Relaxed structures from a DFT study of an O vacancy holding one H in amorphous In-Ga oxide (In:Ga = 1:2)

They can include metastable forms and reference structures, such as a clean host or a free molecule. Learned potentials proposed many of the starting structures, and made any amorphous part.

A periodic cell (Ga48HIn24O107, charge +1), relaxed in r2SCAN:
180
Lattice="13.0356 0 0 0 13.0356 0 0 0 13.0356" pbc="T T T"
Ga 0.146 3.402 0.132
O 1.091 6.511 0.099
Ga 10.906 0.904 0.169
O 4.043 2.692 0.172
O 11.476 2.706 0.382
O 6.39 4.734 0.379
O 6.295 8.736 0.377
O 4.344 10.805 0.413
O 8.931 8.28 0.581
O 3.756 5.548 0.75
Ga 10.049 9.833 0.694
O 3.315 8.335 0.825
In 2.839 1.026 0.931
Ga 4.79 4.069 1.115
In 2.382 10.329 1.21
In 5.708 12.183 1.275
O 0.518 9.286 1.388
O 7.039 2.342 1.457
Ga 7.807 4.135 1.485
In 10.291 6.819 1.508
O 10.95 12.817 1.632
O 0.896 4.058 1.671
O 1.513 12.458 1.693
Ga 0.919 5.94 1.85
O 9.001 10.766 1.875
O 10.969 8.761 2.007
In 7.468 9.269 2.017
O 9.002 5.37 2.175
In 4.15 7.018 2.216
O 4.364 0.325 2.291
O 12.198 6.197 2.318
O 7.579 13.011 2.475
Ga 9.377 12.443 2.614
O 6.135 10.759 2.769
In 12.771 12.806 2.797
O 2.247 1.826 2.859
O 4.677 3.816 2.907
Ga 12.503 9.155 2.929
O 12.468 1.803 3.027
O 5.923 6.158 3.038
O 2.267 6.361 3.017
Ga 7.668 1.833 3.167
O 2.965 10.631 3.221
Ga 0.869 3.035 3.302
O 9.527 1.623 3.489
O 7.483 3.788 3.457
In 2.769 12.662 3.545
O 4.871 8.41 3.564
O 12.584 10.877 3.65
O 7.799 8.334 3.805
Ga 4.615 10.152 3.756
Ga 11.107 2.58 4.096
Ga 8.793 5.187 4.056
In 3.828 2.462 4.223
Ga 5.85 4.66 4.227
O 9.979 6.725 4.267
O 12.585 3.935 4.382
In 11.996 6.095 4.434
Ga 6.263 7.433 4.407
O 12.908 8.069 4.375
In 6.928 12.025 4.371
O 9.378 12.192 4.459
Ga 2.627 5.549 4.647
O 2.157 3.74 4.718
O 7.162 1.016 4.834
O 10.023 4.015 4.833
O 0.96 12.81 4.776
Ga 9.219 8.244 5.007
O 3.48 0.655 5.214
O 7.317 5.801 5.189
O 4.29 5.954 5.233
O 5.127 11.122 5.23
Ga 0.396 11.111 5.298
O 5.349 3.286 5.431
O 10.453 9.554 5.436
Ga 9.229 0.877 5.468
O 11.073 1.382 5.603
O 1.145 6.088 5.612
O 7.633 10.531 5.638
O 1.623 9.828 5.773
Ga 1.042 7.974 5.896
O 5.767 8.204 6.102
Ga 9.38 11.021 6.053
Ga 1.911 0.76 6.286
In 0.425 4.209 6.427
O 11.726 5.487 6.438
O 8.602 2.377 6.53
In 6.519 2.09 6.63
O 8.425 7.897 6.645
Ga 6.057 10.008 6.554
O 0.63 2.06 6.652
Ga 9.835 3.726 6.689
Ga 4.48 7.052 6.849
O 2.815 7.907 6.781
O 12.312 11.166 6.758
O 9.198 12.666 6.928
Ga 7.566 6.264 7.073
Ga 11.97 1.5 7.198
Ga 11.421 9.55 7.173
O 12.784 8.233 7.308
Ga 2.768 9.751 7.255
O 2.01 12.164 7.279
O 6.148 0.202 7.491
O 9.149 5.258 7.501
O 5.762 5.755 7.476
O 3.223 1.526 7.558
Ga 10.807 6.302 7.726
O 4.447 10.48 7.658
In 4.14 12.66 7.709
O 11.311 3.162 7.752
H 10.467 7.797 7.85
O 9.768 10.137 7.852
O 7.043 10.158 8.226
Ga 8.444 8.851 8.339
O 6.322 3.101 8.536
O 0.681 4.909 8.46
In 7.928 12.57 8.533
O 3.399 4.338 8.575
In 0.319 11.699 8.551
O 12.063 0.466 8.724
Ga 5.247 4.556 8.764
O 4.576 7.782 8.795
Ga 2.746 2.549 8.925
O 7.586 7.1 8.864
O 1.997 9.602 8.96
O 8.648 1.441 9.281
O 12.134 10.088 9.304
In 0.269 8.343 9.359
Ga 2.126 5.337 9.508
O 11.138 5.869 9.541
In 12.237 3.948 9.596
O 1.055 2.569 9.72
In 5.558 10.553 9.708
Ga 7.633 2.823 9.832
O 4.227 12.303 9.797
O 1.853 7.097 9.905
Ga 5.996 7.265 9.899
Ga 3.244 8.407 9.958
In 10.473 0.933 10.138
O 9.319 8.544 10.073
In 9.207 6.378 10.218
O 9.497 12.074 10.203
O 1.393 12.297 10.204
O 6.832 12.185 10.298
O 3.796 2.252 10.422
O 5.612 5.455 10.377
O 8.235 4.432 10.521
In 10.414 10.232 10.525
O 10.76 2.988 10.708
O 6.37 8.884 10.759
O 3.884 9.967 10.928
In 0.681 0.97 10.97
In 5.153 0.667 11.109
Ga 2.793 11.527 11.182
O 6.655 2.237 11.333
O 2.62 4.887 11.279
O 12.635 8.019 11.417
O 4.019 7.528 11.504
O 11.874 0.427 11.706
O 12.884 4.508 11.669
Ga 6.913 5.08 11.693
O 7.74 6.749 11.67
Ga 8.146 12.12 11.669
Ga 2.997 3.173 11.784
Ga 12.55 6.289 12.076
Ga 7.689 8.609 12.111
O 8.602 10.379 12.15
O 3.349 0.02 12.182
O 1.555 10.428 12.242
Ga 10.405 3.881 12.312
Ga 2.875 6.436 12.444
O 9.175 0.656 12.457
O 11.349 10.222 12.466
O 1.452 2.202 12.558
O 10.778 5.779 12.62
Ga 0.018 9.479 12.631
Ga 4.594 9.079 12.653
O 6.665 13.018 12.693
Ga 7.667 1.761 12.854
O 8.789 3.436 13.028

A periodic cell (Ga48HIn24O107, charge +1), relaxed in HSE06:
180
Lattice="13.0356 0 0 0 13.0356 0 0 0 13.0356" pbc="T T T"
Ga 0.146 3.397 0.12
O 1.096 6.491 0.113
Ga 10.909 0.892 0.17
O 4.021 2.716 0.177
O 11.486 2.692 0.378
O 6.403 4.712 0.366
O 6.282 8.773 0.373
O 4.316 10.834 0.399
O 8.915 8.274 0.608
Ga 10.051 9.806 0.694
O 3.778 5.576 0.75
In 2.842 1.037 0.932
O 3.323 8.393 0.896
Ga 4.79 4.085 1.11
In 2.37 10.352 1.23
In 5.691 12.178 1.264
O 0.512 9.309 1.391
O 7.079 2.322 1.454
Ga 7.824 4.115 1.471
In 10.29 6.808 1.517
O 10.953 12.83 1.649
O 0.869 4.053 1.669
O 1.507 12.482 1.705
Ga 0.909 5.926 1.861
O 9.009 10.755 1.863
O 10.978 8.743 2.002
In 7.468 9.278 2.013
O 9.007 5.358 2.172
In 4.126 7.035 2.233
O 4.357 0.322 2.269
O 12.199 6.205 2.337
O 7.59 12.997 2.486
Ga 9.38 12.421 2.618
O 2.25 1.847 2.848
O 6.13 10.762 2.751
In 12.773 12.805 2.807
O 4.694 3.8 2.895
Ga 12.502 9.161 2.933
O 5.889 6.162 3.045
O 2.264 6.341 3.016
O 12.467 1.791 3.064
Ga 7.677 1.819 3.171
O 2.976 10.672 3.223
Ga 0.856 3.034 3.3
O 7.488 3.783 3.443
O 9.524 1.624 3.522
In 2.771 12.694 3.54
O 4.857 8.416 3.577
Ga 4.614 10.159 3.747
O 12.599 10.881 3.657
O 7.787 8.329 3.789
Ga 11.105 2.576 4.12
Ga 8.797 5.173 4.052
In 3.811 2.495 4.223
Ga 5.865 4.649 4.205
O 9.975 6.715 4.262
O 12.578 3.942 4.381
In 11.994 6.109 4.44
Ga 6.252 7.435 4.399
O 12.911 8.075 4.38
In 6.926 12.021 4.362
O 9.386 12.188 4.461
O 2.145 3.751 4.709
Ga 2.618 5.556 4.656
O 7.152 1.004 4.832
O 10.012 4.005 4.849
O 0.97 12.812 4.777
Ga 9.208 8.235 4.989
O 3.461 0.695 5.198
O 7.315 5.795 5.173
O 4.275 5.951 5.246
O 5.142 11.119 5.217
Ga 0.417 11.119 5.303
O 5.355 3.286 5.414
O 10.438 9.548 5.408
Ga 9.218 0.869 5.466
O 11.056 1.393 5.631
O 1.147 6.096 5.621
O 7.628 10.529 5.62
O 1.632 9.833 5.787
Ga 1.042 7.982 5.905
Ga 9.364 11.016 6.047
O 5.765 8.202 6.095
Ga 1.911 0.769 6.29
In 0.416 4.217 6.415
O 11.744 5.501 6.43
O 8.577 2.356 6.537
Ga 6.056 10.007 6.545
In 6.5 2.091 6.622
O 8.424 7.889 6.628
O 0.628 2.073 6.651
Ga 9.808 3.695 6.695
Ga 4.476 7.055 6.834
O 2.818 7.913 6.778
O 12.328 11.155 6.758
O 9.153 12.655 6.922
Ga 7.567 6.26 7.052
Ga 11.424 9.544 7.114
Ga 11.974 1.519 7.206
O 12.789 8.256 7.317
Ga 2.779 9.743 7.266
O 1.996 12.188 7.295
O 6.124 0.235 7.522
O 9.138 5.243 7.478
O 5.763 5.777 7.49
O 3.22 1.521 7.569
Ga 10.789 6.272 7.715
O 4.444 10.502 7.651
O 11.294 3.169 7.759
H 10.469 7.777 7.81
O 9.79 10.131 7.815
In 4.125 12.666 7.755
O 7.031 10.119 8.212
Ga 8.464 8.853 8.311
O 6.332 3.123 8.534
O 0.682 4.861 8.456
In 7.918 12.626 8.538
O 3.409 4.334 8.595
In 0.307 11.714 8.557
O 12.054 0.471 8.72
Ga 5.253 4.57 8.773
O 7.609 7.092 8.846
O 4.564 7.793 8.796
Ga 2.752 2.547 8.934
O 2.014 9.594 8.968
O 8.661 1.453 9.305
In 0.277 8.375 9.361
O 12.161 10.118 9.352
Ga 2.116 5.332 9.494
O 11.105 5.842 9.529
In 12.229 3.944 9.598
O 1.069 2.55 9.739
In 5.574 10.539 9.706
Ga 7.626 2.829 9.841
Ga 6.014 7.28 9.834
O 4.253 12.297 9.819
O 1.843 7.091 9.861
Ga 3.239 8.403 9.971
O 9.361 8.543 10.013
In 10.482 0.927 10.145
In 9.2 6.388 10.197
O 9.514 12.072 10.212
O 1.406 12.297 10.205
O 6.853 12.157 10.283
O 3.809 2.246 10.423
O 5.621 5.496 10.376
O 8.217 4.442 10.523
In 10.419 10.228 10.521
O 10.775 2.981 10.718
O 6.38 8.858 10.742
O 3.902 9.972 10.927
In 0.691 0.956 10.979
In 5.156 0.66 11.121
Ga 2.804 11.528 11.199
O 6.665 2.195 11.328
O 2.613 4.87 11.267
O 12.673 8.01 11.422
O 3.939 7.556 11.545
O 11.882 0.434 11.706
O 12.886 4.51 11.664
Ga 6.92 5.122 11.694
O 7.795 6.758 11.688
Ga 8.155 12.099 11.661
Ga 2.989 3.153 11.773
Ga 12.56 6.287 12.087
Ga 7.668 8.608 12.125
O 8.604 10.353 12.132
O 3.348 0.041 12.181
Ga 10.419 3.875 12.32
O 1.559 10.443 12.26
Ga 2.858 6.387 12.433
O 9.18 0.632 12.466
O 11.342 10.192 12.462
O 1.449 2.197 12.555
Ga 0.024 9.485 12.63
O 10.811 5.765 12.656
Ga 4.558 9.093 12.679
O 6.668 12.987 12.688
Ga 7.681 1.741 12.848
O 8.805 3.421 13.019

A periodic cell (Ga48HIn24O107, charge +1), relaxed in r2SCAN:
180
Lattice="13.0356 0 0 0 13.0356 0 0 0 13.0356" pbc="T T T"
O 1.042 6.407 0.024
Ga 10.939 0.451 0.111
O 3.986 2.756 0.178
O 6.485 4.68 0.295
O 11.538 2.178 0.44
O 6.193 8.714 0.4
O 4.323 10.839 0.445
Ga 0.078 3.169 0.463
O 3.808 5.605 0.698
O 8.804 8.326 0.725
Ga 9.988 9.838 0.787
O 3.257 8.415 0.924
In 2.867 1.05 0.958
Ga 4.838 4.122 1.053
In 2.359 10.395 1.275
In 5.702 12.2 1.294
O 7.18 2.318 1.415
Ga 7.918 4.071 1.376
O 0.492 9.34 1.418
In 10.271 6.903 1.611
O 1.528 12.497 1.733
O 10.97 12.597 1.708
O 0.94 4.004 1.817
Ga 0.911 5.9 1.798
O 8.879 10.8 1.887
O 9.073 5.278 2.109
In 7.371 9.28 2.055
In 4.124 7.051 2.225
O 10.896 8.859 2.158
O 4.393 0.368 2.327
O 12.217 6.195 2.295
O 7.537 13.012 2.517
Ga 9.342 12.428 2.661
O 4.735 3.8 2.844
O 6.069 10.774 2.818
In 12.79 12.821 2.844
O 2.267 1.811 2.914
O 5.916 6.18 3.01
O 2.256 6.328 2.99
Ga 12.496 9.223 2.962
O 12.498 1.817 3.078
Ga 7.687 1.821 3.178
O 2.939 10.668 3.295
Ga 0.918 3.027 3.447
O 7.503 3.766 3.431
O 9.547 1.556 3.487
O 4.849 8.403 3.649
In 2.797 12.708 3.583
O 12.633 10.918 3.714
O 7.792 8.352 3.846
Ga 4.575 10.148 3.818
Ga 8.806 5.15 3.987
O 10.003 6.721 4.047
Ga 11.097 2.549 4.11
In 3.876 2.482 4.204
Ga 5.892 4.645 4.154
In 12.042 6.125 4.379
Ga 6.266 7.411 4.418
O 12.914 8.101 4.372
In 6.894 12.018 4.417
O 12.57 3.93 4.453
O 9.324 12.164 4.497
O 2.204 3.751 4.739
Ga 2.609 5.569 4.656
O 9.995 3.974 4.819
O 0.996 12.859 4.815
O 7.162 1.012 4.858
Ga 9.332 8.251 4.866
O 7.332 5.805 5.147
O 4.275 5.993 5.227
O 3.536 0.691 5.252
O 5.114 11.09 5.304
Ga 0.457 11.159 5.344
O 5.388 3.313 5.406
O 10.493 9.593 5.391
Ga 9.233 0.817 5.509
O 11.075 1.357 5.623
O 1.103 6.099 5.605
O 7.614 10.482 5.661
O 1.622 9.823 5.812
Ga 1.006 7.988 5.911
Ga 9.353 10.968 6.06
O 5.915 8.123 6.194
Ga 1.955 0.797 6.312
O 11.58 5.663 6.37
In 0.282 4.266 6.452
In 6.519 2.099 6.635
O 8.621 2.298 6.566
O 8.933 7.598 6.592
Ga 6.065 9.976 6.61
O 0.665 2.092 6.654
Ga 9.809 3.676 6.669
O 2.82 7.901 6.776
O 12.361 11.232 6.794
Ga 4.481 7.037 6.861
Ga 7.506 6.246 7.039
O 9.226 12.6 6.972
Ga 12.028 1.497 7.18
Ga 11.469 9.643 7.188
Ga 10.326 6.492 7.343
O 12.704 8.243 7.3
Ga 2.779 9.73 7.279
O 2.06 12.16 7.264
O 6.146 0.198 7.476
O 9.007 5.113 7.496
O 5.734 5.709 7.471
O 3.231 1.525 7.612
O 11.392 3.235 7.659
O 4.463 10.438 7.712
In 4.15 12.648 7.726
O 9.762 10.019 7.816
O 7.081 10.198 8.271
O 0.705 4.896 8.403
Ga 8.469 8.866 8.5
In 7.887 12.536 8.529
O 6.373 3.094 8.56
O 3.427 4.323 8.59
In 0.433 11.646 8.6
O 12.15 0.468 8.704
H 10.623 7.214 8.663
O 7.529 7.258 8.677
Ga 5.271 4.53 8.788
O 4.551 7.775 8.811
Ga 2.742 2.552 8.964
O 1.937 9.628 8.952
O 8.674 1.409 9.283
O 12.111 10.108 9.28
Ga 2.147 5.356 9.439
In 0.2 8.288 9.362
In 12.265 3.97 9.548
In 5.535 10.555 9.75
O 1.06 2.645 9.814
Ga 7.735 2.857 9.83
O 1.861 7.099 9.796
Ga 6.051 7.292 9.825
O 4.238 12.323 9.814
In 10.487 0.743 10.024
Ga 3.212 8.42 9.972
O 9.442 11.954 10.145
O 9.386 8.538 10.159
O 1.467 12.412 10.205
O 11.709 5.891 10.253
O 6.804 12.197 10.313
O 5.673 5.491 10.353
O 3.803 2.283 10.453
O 8.387 4.473 10.501
O 11.025 2.711 10.634
In 10.483 10.221 10.63
In 9.663 6.481 10.727
O 6.37 8.879 10.751
In 0.534 1 10.959
O 3.843 9.987 10.955
In 5.185 0.706 11.109
O 2.457 4.848 11.249
Ga 2.809 11.604 11.245
O 6.743 2.232 11.317
O 12.81 8.177 11.435
O 3.894 7.558 11.545
O 11.844 0.066 11.592
Ga 7.018 5.113 11.616
O 7.782 6.798 11.623
Ga 8.107 12.054 11.663
Ga 2.897 3.146 11.791
Ga 12.427 6.351 12.022
O 3.443 0.063 12.232
Ga 7.621 8.608 12.182
O 8.561 10.34 12.175
Ga 10.649 3.413 12.313
O 1.537 10.601 12.324
O 9.192 0.488 12.437
O 12.273 4.396 12.398
Ga 2.805 6.37 12.397
O 1.391 2.157 12.598
O 10.688 6.585 12.619
O 11.311 10.255 12.577
Ga 4.495 9.093 12.697
Ga 0.035 9.566 12.659
O 6.665 13.015 12.704
Ga 7.744 1.684 12.817
O 8.964 3.336 12.946

A periodic cell (Ga48HIn24O107, charge +1), relaxed in HSE06:
180
Lattice="13.0356 0 0 0 13.0356 0 0 0 13.0356" pbc="T T T"
O 1.043 6.386 0.033
Ga 10.934 0.445 0.115
O 3.962 2.773 0.183
O 6.494 4.658 0.279
O 11.54 2.164 0.447
O 6.196 8.752 0.384
O 4.298 10.847 0.44
Ga 0.069 3.165 0.47
O 3.823 5.617 0.701
O 8.798 8.318 0.731
Ga 9.995 9.81 0.776
In 2.869 1.056 0.963
Ga 4.84 4.127 1.047
O 3.269 8.436 0.96
In 2.353 10.405 1.286
In 5.683 12.187 1.284
O 7.209 2.301 1.417
Ga 7.932 4.056 1.359
O 0.494 9.353 1.419
In 10.277 6.895 1.612
O 1.523 12.513 1.743
O 10.972 12.608 1.719
O 0.918 3.996 1.827
Ga 0.901 5.885 1.806
O 8.897 10.778 1.878
In 7.379 9.28 2.046
O 9.075 5.274 2.097
O 10.911 8.845 2.145
In 4.1 7.051 2.241
O 4.383 0.353 2.306
O 12.218 6.198 2.312
O 7.558 12.996 2.522
Ga 9.348 12.394 2.663
O 4.764 3.77 2.829
O 6.078 10.773 2.796
In 12.793 12.821 2.848
O 2.272 1.823 2.908
O 5.883 6.171 3.02
O 2.249 6.313 2.991
Ga 12.5 9.227 2.962
O 12.498 1.807 3.112
Ga 7.703 1.804 3.178
O 2.956 10.699 3.288
O 7.522 3.759 3.417
O 9.548 1.561 3.524
Ga 0.911 3.025 3.454
O 4.851 8.408 3.637
In 2.799 12.729 3.582
O 12.641 10.922 3.714
O 7.784 8.343 3.829
Ga 4.584 10.152 3.799
Ga 8.817 5.144 3.977
O 10.005 6.717 4.033
Ga 11.097 2.547 4.134
Ga 5.92 4.622 4.126
In 3.862 2.51 4.206
In 12.042 6.141 4.383
Ga 6.257 7.407 4.408
O 12.921 8.109 4.377
In 6.898 12.012 4.402
O 12.568 3.936 4.462
O 9.334 12.158 4.498
O 2.201 3.761 4.724
Ga 2.596 5.577 4.668
O 9.993 3.975 4.833
O 1.005 12.857 4.817
O 7.156 0.998 4.852
Ga 9.321 8.239 4.853
O 7.333 5.801 5.129
O 3.517 0.727 5.238
O 4.25 6.007 5.242
O 5.131 11.087 5.279
Ga 0.462 11.164 5.344
O 5.399 3.312 5.389
O 10.476 9.585 5.383
Ga 9.225 0.81 5.503
O 11.058 1.368 5.648
O 1.098 6.107 5.617
O 7.61 10.48 5.641
O 1.623 9.836 5.825
Ga 1.008 7.999 5.922
Ga 9.337 10.962 6.059
O 5.906 8.132 6.177
Ga 1.954 0.807 6.313
O 11.589 5.688 6.364
In 0.256 4.283 6.454
In 6.507 2.097 6.626
O 8.599 2.283 6.566
O 8.941 7.578 6.568
Ga 6.064 9.983 6.597
O 0.661 2.104 6.651
Ga 9.784 3.655 6.672
Ga 4.476 7.051 6.846
O 2.819 7.919 6.775
O 12.365 11.223 6.791
Ga 7.509 6.246 7.02
O 9.181 12.59 6.964
Ga 12.031 1.515 7.183
Ga 11.466 9.637 7.15
Ga 10.312 6.476 7.337
O 12.713 8.264 7.315
Ga 2.785 9.738 7.285
O 2.049 12.184 7.283
O 6.121 0.228 7.504
O 8.996 5.105 7.479
O 5.735 5.733 7.476
O 3.219 1.525 7.624
O 11.377 3.244 7.662
O 4.463 10.468 7.7
O 9.771 10.007 7.8
In 4.134 12.663 7.771
O 7.075 10.19 8.256
O 0.705 4.852 8.411
Ga 8.472 8.88 8.507
In 7.874 12.578 8.534
O 6.372 3.107 8.555
O 3.432 4.322 8.616
In 0.414 11.678 8.597
O 12.132 0.47 8.691
H 10.628 7.188 8.665
O 7.545 7.27 8.651
Ga 5.277 4.544 8.784
O 4.552 7.797 8.804
Ga 2.739 2.555 8.975
O 1.965 9.633 8.963
O 8.681 1.414 9.3
O 12.132 10.139 9.306
Ga 2.137 5.356 9.434
In 0.234 8.344 9.362
In 12.256 3.953 9.545
O 1.866 7.101 9.75
In 5.546 10.547 9.743
O 1.057 2.623 9.829
Ga 7.715 2.851 9.839
Ga 6.063 7.303 9.776
O 4.252 12.318 9.836
In 10.494 0.741 10.027
Ga 3.22 8.418 9.974
O 9.416 8.546 10.141
O 9.456 11.96 10.151
O 1.46 12.399 10.216
O 5.686 5.522 10.341
O 11.687 5.845 10.283
O 6.817 12.175 10.305
O 3.79 2.27 10.464
O 8.366 4.458 10.509
O 11.037 2.701 10.64
In 10.493 10.231 10.624
O 6.389 8.867 10.725
In 9.691 6.51 10.751
In 0.553 0.985 10.983
O 3.865 9.988 10.954
In 5.175 0.695 11.125
O 2.448 4.844 11.246
O 6.738 2.184 11.315
Ga 2.812 11.594 11.256
O 12.854 8.164 11.425
O 11.847 0.084 11.597
Ga 7.024 5.14 11.609
O 7.821 6.804 11.632
O 3.846 7.575 11.565
Ga 8.112 12.039 11.658
Ga 2.883 3.14 11.789
Ga 12.435 6.347 12.024
O 3.433 0.069 12.236
Ga 7.615 8.612 12.178
O 8.568 10.327 12.165
Ga 10.653 3.391 12.315
O 1.545 10.596 12.334
O 9.187 0.467 12.449
O 12.245 4.4 12.442
Ga 2.8 6.349 12.4
O 1.381 2.159 12.604
O 10.716 6.642 12.627
O 11.316 10.227 12.564
Ga 4.479 9.1 12.712
Ga 0.045 9.556 12.655
O 6.66 12.985 12.705
Ga 7.742 1.661 12.817
O 8.97 3.314 12.939

A periodic cell (Ga48HIn24O107, net moment 1 μB), relaxed in r2SCAN:
180
Lattice="13.0356 0 0 0 13.0356 0 0 0 13.0356" pbc="T T T"
Ga 10.931 0.564 0.099
O 1.13 6.417 0.067
O 3.928 2.778 0.162
O 6.501 4.667 0.244
Ga 0.061 3.241 0.342
O 11.482 2.325 0.358
O 6.173 8.652 0.444
O 4.358 10.814 0.465
O 3.884 5.629 0.683
O 8.788 8.279 0.768
Ga 9.985 9.785 0.755
In 2.828 1.067 0.934
O 3.261 8.428 0.948
Ga 4.859 4.107 1.01
Ga 7.975 4.055 1.268
In 2.386 10.408 1.288
In 5.699 12.202 1.304
O 7.219 2.315 1.397
O 0.491 9.41 1.442
In 10.32 6.899 1.621
O 10.954 12.679 1.69
O 0.903 4.006 1.763
Ga 0.938 5.897 1.819
O 8.863 10.799 1.802
O 1.526 12.509 1.754
O 9.126 5.237 2.066
In 7.371 9.263 2.087
In 4.159 7.057 2.219
O 10.887 8.877 2.174
O 4.379 0.381 2.304
O 12.246 6.197 2.32
O 7.557 13.023 2.514
Ga 9.337 12.396 2.621
O 4.768 3.785 2.803
O 6.095 10.787 2.829
In 12.776 12.834 2.838
O 2.257 1.833 2.887
O 5.942 6.177 3.028
O 2.297 6.316 2.987
Ga 12.487 9.255 2.973
O 12.482 1.825 3.075
Ga 7.707 1.836 3.167
O 2.956 10.678 3.307
Ga 0.902 3.04 3.4
O 7.527 3.774 3.423
O 9.549 1.591 3.545
O 4.91 8.418 3.62
In 2.794 12.722 3.573
O 12.598 10.949 3.733
Ga 4.594 10.153 3.818
O 7.816 8.358 3.888
Ga 8.822 5.132 3.967
O 10.006 6.713 4.04
Ga 11.109 2.567 4.135
Ga 5.923 4.622 4.117
In 3.867 2.499 4.168
O 12.576 3.938 4.443
In 12.048 6.134 4.403
Ga 6.287 7.4 4.441
O 12.914 8.113 4.361
In 6.901 12.035 4.426
O 9.339 12.168 4.462
O 2.198 3.763 4.708
Ga 2.615 5.581 4.668
O 7.145 1.027 4.833
O 10.012 3.994 4.842
O 0.997 12.873 4.813
Ga 9.365 8.235 4.898
O 3.533 0.714 5.224
O 7.366 5.818 5.166
O 4.274 6.017 5.236
O 5.117 11.1 5.302
O 5.384 3.321 5.373
O 10.509 9.596 5.382
Ga 0.444 11.183 5.356
Ga 9.245 0.845 5.496
O 1.091 6.107 5.588
O 11.083 1.392 5.667
O 7.621 10.503 5.664
O 1.598 9.833 5.807
Ga 0.989 7.998 5.909
Ga 9.376 10.986 6.022
O 5.909 8.137 6.19
Ga 1.959 0.796 6.307
In 0.288 4.25 6.445
O 11.587 5.657 6.396
In 6.488 2.072 6.604
O 8.597 2.316 6.562
Ga 6.066 9.986 6.606
O 0.67 2.088 6.673
Ga 9.815 3.671 6.692
O 8.999 7.618 6.674
O 2.812 7.914 6.743
O 12.374 11.249 6.822
Ga 4.477 7.052 6.862
O 9.219 12.618 6.936
Ga 7.519 6.216 7.066
Ga 12.035 1.517 7.238
Ga 11.475 9.67 7.233
O 2.075 12.154 7.249
O 12.654 8.216 7.278
Ga 2.77 9.734 7.268
O 6.16 0.14 7.428
O 9.009 5.11 7.511
O 5.733 5.709 7.479
Ga 10.381 6.462 7.47
O 3.251 1.515 7.585
O 11.402 3.264 7.693
O 4.462 10.438 7.7
In 4.159 12.638 7.711
O 9.749 10.088 7.782
O 7.084 10.171 8.266
O 0.746 4.914 8.357
Ga 8.508 8.825 8.385
O 6.191 2.964 8.526
In 7.884 12.446 8.501
O 3.447 4.321 8.565
O 7.473 7.29 8.65
In 0.495 11.56 8.63
O 12.16 0.452 8.74
Ga 5.285 4.528 8.8
O 4.519 7.853 8.783
Ga 2.791 2.55 8.941
O 1.891 9.647 8.919
O 8.625 1.332 9.278
O 12.108 10.04 9.252
Ga 2.182 5.354 9.416
In 0.096 8.11 9.362
In 12.315 4.11 9.591
O 1.898 7.1 9.711
In 5.513 10.514 9.743
O 1.13 2.717 9.795
Ga 7.552 2.698 9.794
Ga 5.997 7.318 9.775
O 4.218 12.307 9.797
O 9.598 8.434 9.929
In 10.445 0.701 10.034
Ga 3.155 8.46 9.965
O 12.056 6.223 10.135
O 9.428 11.899 10.13
O 1.443 12.476 10.207
O 8.034 4.348 10.291
O 6.794 12.128 10.305
O 3.814 2.259 10.445
O 5.562 5.566 10.357
O 11.288 2.584 10.588
In 10.488 10.182 10.605
In 0.38 1.082 10.819
In 9.83 6.541 10.797
O 6.343 8.84 10.792
H 10.128 4.754 11.022
O 3.805 10.011 10.954
In 5.163 0.64 11.109
O 2.48 4.856 11.233
Ga 2.775 11.649 11.237
O 6.666 2.093 11.336
Ga 6.981 5.122 11.54
O 3.864 7.598 11.537
O 0.023 8.279 11.476
O 11.819 0.035 11.617
O 7.887 6.753 11.63
Ga 2.849 3.116 11.741
Ga 8.105 11.973 11.655
Ga 12.594 6.481 12.022
Ga 10.62 3.542 12.103
O 8.583 10.217 12.091
O 12.371 4.478 12.2
Ga 7.579 8.518 12.23
O 3.484 0.037 12.266
O 9.198 0.458 12.387
Ga 2.858 6.349 12.386
O 1.545 10.718 12.376
O 1.349 2.143 12.543
O 10.893 6.845 12.645
O 11.302 10.231 12.556
Ga 4.487 9.086 12.699
Ga 0.06 9.66 12.678
O 6.718 12.912 12.721
Ga 7.751 1.628 12.796
O 8.945 3.278 12.833
